Relaxed point defects in AgAsS (Pnma)

Each is one defect in a periodic cell, named by the atoms that it adds and removes. Nearby atoms may have rearranged, and its site needn't be the most stable one. Unless it was free, the lattice is the bulk crystal's, which may come from another functional.

One interstitial Pd atom (Ag16As16PdS16, charge +2), loosely relaxed in r2SCAN:
49
Lattice="0 7.7264 -6.0476 0 -7.7264 -6.0476 -12.0294 0 0" pbc="T T T"
As -5.875 0.978 -11.274
S -1.831 0.87 -10.753
S -7.818 0.93 -10.191
As -11.877 0.937 -9.726
Ag -4.153 -2.921 -9.418
Ag -4.101 0.927 -9.446
Ag -7.983 -1.102 -8.622
Ag -8.006 2.915 -8.601
As -0.109 2.967 -8.168
As -0.064 -1.023 -8.138
S -4.096 2.917 -7.864
S -4.111 -0.979 -7.787
S -4.086 -4.819 -7.733
S -10.042 -4.825 -7.427
S -10.081 -1.025 -7.218
S -10.142 3.001 -7.242
As -6.124 -4.82 -6.856
As -6.125 -0.965 -6.857
As -6.098 2.911 -6.897
Ag -2.196 6.244 -6.682
Ag -1.874 -5.029 -6.456
Ag -2.002 -0.991 -6.415
Ag -2.032 3.046 -6.439
Pd -0.047 -7.598 -6.098
Ag -10.015 0.99 -5.702
Ag -10.121 5 -5.673
Ag -10.009 -3.046 -5.649
Ag -9.84 -6.192 -5.359
As -5.935 -2.886 -5.19
As -5.9 0.986 -5.23
As -5.9 4.85 -5.244
S -1.888 -3.007 -4.88
S -1.937 1.017 -4.883
S -1.957 4.824 -4.667
S -7.937 4.841 -4.365
S -7.919 0.998 -4.31
S -7.939 -2.881 -4.226
As -11.947 0.982 -3.976
As -11.935 -2.987 -3.932
As -11.924 4.841 -3.819
Ag -4.015 -2.887 -3.503
Ag -4.034 1.11 -3.469
Ag -7.86 2.943 -2.689
Ag -7.999 -0.889 -2.62
As -0.188 -0.942 -2.361
As -0.07 2.844 -2.241
S -4.212 -0.917 -1.895
S -10.262 -0.822 -1.288
As -6.167 -0.958 -0.834

One interstitial Pd atom (Ag16As16PdS16, charge +4), relaxed in r2SCAN:
49
Lattice="0 7.7264 -6.0476 0 -7.7264 -6.0476 -12.0294 0 0" pbc="T T T"
As -5.825 0.986 -11.268
S -1.934 0.96 -10.867
S -7.841 0.983 -10.306
As -11.97 0.992 -9.927
Ag -4.001 -2.887 -9.449
Ag -4.014 0.978 -9.41
Ag -7.973 -0.981 -8.661
Ag -7.961 2.947 -8.573
As -0.143 -0.914 -8.259
As -0.105 2.926 -8.256
As -0.058 -4.816 -8.182
S -4.045 -4.857 -7.869
S -4.066 -0.972 -7.811
S -4.073 2.904 -7.79
S -10.14 -0.774 -7.374
S -9.989 -4.751 -7.315
S -10.141 2.931 -7.307
As -6.035 -4.839 -6.925
As -6.07 -0.953 -6.896
As -6.067 2.908 -6.844
Ag -1.943 -4.851 -6.459
Ag -1.954 -0.933 -6.399
Ag -1.919 2.922 -6.422
Ag -1.967 6.74 -6.431
Ag -10.375 -7.101 -5.868
Ag -10.202 -2.628 -5.816
Ag -10.04 1.061 -5.619
Ag -10.042 4.815 -5.591
As -5.845 -2.902 -5.255
As -5.877 0.964 -5.208
As -5.856 4.866 -5.204
Pd -9.027 -4.976 -5.149
S -1.968 -2.912 -4.839
S -1.853 1.005 -4.775
S -1.871 4.833 -4.773
S -7.914 -2.953 -4.389
S -7.893 0.923 -4.276
S -7.876 4.884 -4.281
As -11.988 -2.883 -3.922
As -11.892 0.975 -3.824
As -11.908 4.862 -3.824
Ag -4.039 -2.914 -3.386
Ag -3.996 0.928 -3.435
Ag -7.951 -1.006 -2.671
Ag -7.882 2.906 -2.727
As -0.155 -1.016 -2.242
S -4.094 -0.972 -1.779
S -10.131 -1.164 -1.398
As -6.089 -0.98 -0.844

One interstitial Pd atom (Ag16As16PdS16), loosely relaxed in r2SCAN:
49
Lattice="0 7.7264 -6.0476 0 -7.7264 -6.0476 -12.0294 0 0" pbc="T T T"
As -5.935 0.928 -11.263
S -1.901 0.987 -10.803
S -7.947 0.993 -10.307
As -11.904 0.972 -9.883
Ag -4.025 -2.853 -9.548
Ag -4.032 0.927 -9.381
Ag -7.976 -0.912 -8.636
Ag -7.969 2.907 -8.617
As -0.086 -4.83 -8.282
As -0.094 -0.97 -8.236
As -0.091 2.896 -8.224
S -4.14 -4.837 -7.937
S -4.093 -1.013 -7.778
S -4.077 2.889 -7.718
S -10.124 -4.836 -7.307
S -10.112 -0.997 -7.3
S -10.114 2.889 -7.28
As -6.217 -4.84 -7.023
As -6.125 -0.946 -6.884
As -6.119 2.891 -6.849
Ag -1.912 -4.828 -6.525
Ag -1.939 -1.013 -6.454
Ag -1.942 6.816 -6.462
Ag -1.913 2.901 -6.42
Ag -10.058 -6.762 -5.611
Ag -10.059 -2.923 -5.613
Ag -10.044 0.93 -5.637
Ag -10.044 4.839 -5.639
Pd -4.45 -4.83 -5.266
As -5.932 -2.866 -5.216
As -5.894 0.956 -5.237
As -5.894 4.827 -5.234
S -1.898 -2.924 -4.754
S -1.87 0.936 -4.797
S -1.868 4.86 -4.801
S -7.943 -2.916 -4.261
S -7.908 0.904 -4.299
S -7.91 4.896 -4.299
As -11.89 0.946 -3.86
As -11.89 4.852 -3.861
As -11.902 -2.902 -3.832
Ag -4.03 0.9 -3.5
Ag -4.034 -2.874 -3.328
Ag -8.139 2.903 -2.775
Ag -7.973 -1.005 -2.591
As -0.089 -0.96 -2.186
S -4.099 -0.932 -1.729
S -10.109 -0.947 -1.25
As -6.129 -1.003 -0.831

One interstitial Pd atom (Ag16As16PdS16, charge +1, atomic moments summing to 0.7 μB), relaxed in r2SCAN:
49
Lattice="0 7.7264 -6.0476 0 -7.7264 -6.0476 -12.0294 0 0" pbc="T T T"
As -5.866 0.974 -11.273
S -1.818 0.874 -10.726
S -7.813 0.946 -10.204
As -11.838 0.948 -9.723
Ag -4.086 0.912 -9.453
Ag -4.17 -2.938 -9.418
Ag -7.991 -1.076 -8.615
Ag -8.01 2.935 -8.611
As -0.112 2.972 -8.173
As -0.063 -1.022 -8.143
S -4.109 -0.99 -7.779
S -4.107 2.901 -7.848
S -4.077 -4.839 -7.732
S -10.031 -4.813 -7.458
S -10.132 3.003 -7.251
S -10.081 -1.025 -7.216
As -6.113 -4.822 -6.852
As -6.126 -0.967 -6.858
As -6.116 2.907 -6.894
Ag -2.205 6.242 -6.646
Ag -1.865 -5.037 -6.461
Ag -2.02 3.056 -6.454
Ag -1.984 -1.002 -6.423
Pd -0.048 -7.583 -6.108
Ag -10.033 0.997 -5.688
Ag -10.13 5.004 -5.669
Ag -10.017 -3.054 -5.639
Ag -9.832 -6.175 -5.387
As -5.917 -2.881 -5.19
As -5.901 0.986 -5.231
As -5.911 4.85 -5.246
S -1.896 -3.016 -4.872
S -1.939 1.018 -4.888
S -1.969 4.812 -4.638
S -7.946 4.859 -4.363
S -7.921 1.005 -4.314
S -7.929 -2.866 -4.241
As -11.952 0.982 -3.969
As -11.929 -2.993 -3.93
As -11.923 4.841 -3.823
Ag -4.005 -2.909 -3.492
Ag -4.027 1.086 -3.478
Ag -7.84 2.957 -2.687
Ag -8.018 -0.877 -2.61
As -0.229 -0.953 -2.365
As -0.072 2.852 -2.24
S -4.215 -0.93 -1.883
S -10.277 -0.832 -1.314
As -6.174 -0.955 -0.835

One interstitial Pd atom (Ag16As16PdS16, charge +3, atomic moments summing to 0.8 μB), relaxed in r2SCAN:
49
Lattice="0 7.7264 -6.0476 0 -7.7264 -6.0476 -12.0294 0 0" pbc="T T T"
As -5.817 0.98 -11.276
S -1.93 0.946 -10.86
S -7.831 0.987 -10.302
As -11.963 0.978 -9.919
Ag -3.995 -2.881 -9.461
Ag -4.013 0.992 -9.428
Ag -7.976 -0.995 -8.659
Ag -7.966 2.948 -8.535
As -0.147 -0.922 -8.26
As -0.109 2.929 -8.259
As -0.084 -4.823 -8.201
S -4.062 -4.847 -7.867
S -4.068 -0.963 -7.817
S -4.069 2.915 -7.797
S -10.136 -0.781 -7.381
S -10.018 -4.78 -7.303
S -10.146 2.933 -7.301
As -6.055 -4.831 -6.919
As -6.075 -0.943 -6.901
As -6.061 2.917 -6.838
Ag -1.958 -4.872 -6.471
Ag -1.957 -0.945 -6.419
Ag -1.922 2.915 -6.436
Ag -1.968 6.734 -6.449
Ag -10.368 -7.077 -5.852
Ag -10.194 -2.629 -5.809
Ag -10.042 1.057 -5.609
Ag -10.045 4.823 -5.585
As -5.836 -2.895 -5.26
As -5.868 0.962 -5.213
As -5.851 4.862 -5.2
Pd -9.003 -4.948 -5.126
S -1.948 -2.924 -4.843
S -1.866 0.992 -4.785
S -1.872 4.829 -4.778
S -7.899 -2.945 -4.37
S -7.891 0.923 -4.284
S -7.879 4.871 -4.284
As -11.97 -2.884 -3.917
As -11.899 0.971 -3.835
As -11.906 4.851 -3.826
Ag -4.026 -2.905 -3.414
Ag -3.998 0.935 -3.437
Ag -7.942 -0.988 -2.651
Ag -7.914 2.898 -2.701
As -0.153 -1.005 -2.242
S -4.089 -0.973 -1.779
S -10.125 -1.146 -1.396
As -6.088 -0.979 -0.841
